Relaxed structures: I4mm BaSrTi2O6(100) [perovskite (110)] on Fd-3m La2Zr2O7(110)

2 cells of BaSrTi2O6(100) on 1 of La2Zr2O7(110), with [001] along [1-10]; the film is strained by −3.3% and −3.8% in the plane and +2.6% along its normal. The learned potential PET-MAD placed the film on the substrate, for up to three pairs of terminations. DFT then relaxed up to 6 Å on each side of the interface, with the rest of the substrate held and the rest of the film rigid, and the same atoms of each slab alone.

The strained slab of I4mm BaSrTi2O6(100) [perovskite (110)] alone (14 Ba, 84 O, 14 Sr and 28 Ti atoms), relaxed in r2SCAN+rVV10:
140
Lattice="7.6252 0 0 0 10.7837 0 0 0 33.6" pbc="T T F"
O 4.12 0.814 7.104
O 7.586 3.131 7.105
O 4.12 6.206 7.104
O 7.586 8.522 7.105
Ba 2.049 1.98 7.957
O 2.042 4.674 7.999
Ba 2.049 7.372 7.957
O 2.042 10.066 7.999
Ti 0.136 4.426 8.278
O 5.861 4.691 8.328
Ti 3.948 4.914 8.284
Ti 0.136 9.817 8.278
O 5.861 10.083 8.328
Ti 3.948 10.305 8.284
Sr 5.852 1.978 8.35
Sr 5.852 7.37 8.35
O 0.206 0.755 9.548
O 3.902 3.208 9.538
O 0.206 6.147 9.548
O 3.902 8.6 9.538
O 3.811 0.537 9.792
O 0.256 3.43 9.794
O 3.811 5.929 9.792
O 0.256 8.822 9.794
O 5.856 1.98 10.997
O 5.856 7.372 10.997
Ti 0.162 1.907 11.06
Ti 3.924 2.009 11.075
Sr 2.044 4.668 11.14
Ba 5.855 4.672 11.102
Ti 0.162 7.299 11.06
Ti 3.924 7.401 11.075
Sr 2.044 10.06 11.14
Ba 5.855 10.064 11.102
O 2.044 2.023 11.166
O 2.044 7.415 11.166
O 0.141 0.62 12.462
O 3.97 0.665 12.534
O 3.975 3.354 12.492
O 0.141 6.012 12.462
O 3.969 6.057 12.534
O 3.975 8.746 12.492
O 0.086 3.315 12.566
O 0.085 8.706 12.566
Ba 2.045 1.969 13.935
Sr 5.86 1.963 13.939
Ti 0.141 4.627 13.94
Ti 3.958 4.626 13.941
O 2.04 4.701 13.921
O 5.853 4.755 13.928
Ba 2.045 7.361 13.935
Sr 5.86 7.355 13.939
Ti 0.141 10.018 13.94
Ti 3.958 10.018 13.941
O 2.04 10.093 13.921
O 5.853 10.147 13.928
O 0.12 3.347 15.338
O 3.958 3.348 15.34
O 0.12 8.738 15.338
O 3.958 8.74 15.34
O 0.148 0.649 15.378
O 3.929 0.649 15.378
O 0.148 6.041 15.378
O 3.929 6.041 15.378
Ti 0.145 1.93 16.801
Ti 3.954 1.931 16.801
O 5.853 2.005 16.781
O 2.04 2.059 16.789
Sr 2.047 4.659 16.799
Ba 5.858 4.665 16.796
Ti 0.145 7.322 16.801
Ti 3.954 7.322 16.801
O 5.853 7.397 16.781
O 2.04 7.451 16.789
Sr 2.047 10.051 16.799
Ba 5.858 10.057 16.796
O 0.146 0.652 18.201
O 3.932 0.651 18.199
O 0.116 3.345 18.238
O 3.961 3.345 18.238
O 0.146 6.044 18.201
O 3.932 6.043 18.199
O 0.116 8.737 18.238
O 3.961 8.737 18.238
O 2.04 4.701 19.642
O 5.853 4.755 19.649
O 2.04 10.093 19.642
O 5.853 10.147 19.649
Ba 2.045 1.969 19.656
Sr 5.86 1.963 19.66
Ti 0.141 4.627 19.661
Ti 3.958 4.626 19.661
Ba 2.045 7.361 19.656
Sr 5.86 7.355 19.66
Ti 0.141 10.018 19.661
Ti 3.958 10.018 19.661
O 0.148 0.649 21.098
O 3.929 0.649 21.099
O 0.12 3.347 21.059
O 3.958 3.348 21.061
O 0.148 6.041 21.098
O 3.929 6.041 21.099
O 0.12 8.738 21.059
O 3.958 8.74 21.061
O 2.04 2.034 22.443
Sr 2.041 4.678 22.445
O 2.04 7.426 22.443
Sr 2.041 10.07 22.445
Ti 3.917 1.911 22.536
Ti 0.164 2.018 22.525
Ba 5.857 4.68 22.48
Ti 3.917 7.303 22.536
Ti 0.164 7.409 22.525
Ba 5.857 10.072 22.48
O 5.853 1.992 22.568
O 5.853 7.384 22.568
O 0.257 0.56 23.813
O 3.843 3.424 23.809
O 0.257 5.952 23.813
O 3.843 8.816 23.809
O 3.885 0.755 24.038
O 3.885 6.147 24.038
O 0.179 3.224 24.051
O 0.179 8.616 24.051
Sr 5.859 1.987 25.247
Sr 5.859 7.379 25.247
Ti 3.954 4.432 25.305
O 5.85 4.699 25.261
Ti 0.134 4.924 25.303
Ti 3.954 9.824 25.305
O 5.85 10.091 25.261
Ti 0.134 10.316 25.303
O 2.045 4.684 25.582
O 2.045 10.076 25.582
Ba 2.038 1.988 25.663
Ba 2.038 7.38 25.663
O 7.594 0.813 26.504
O 4.121 3.15 26.502
O 7.594 6.205 26.504
O 4.121 8.541 26.502
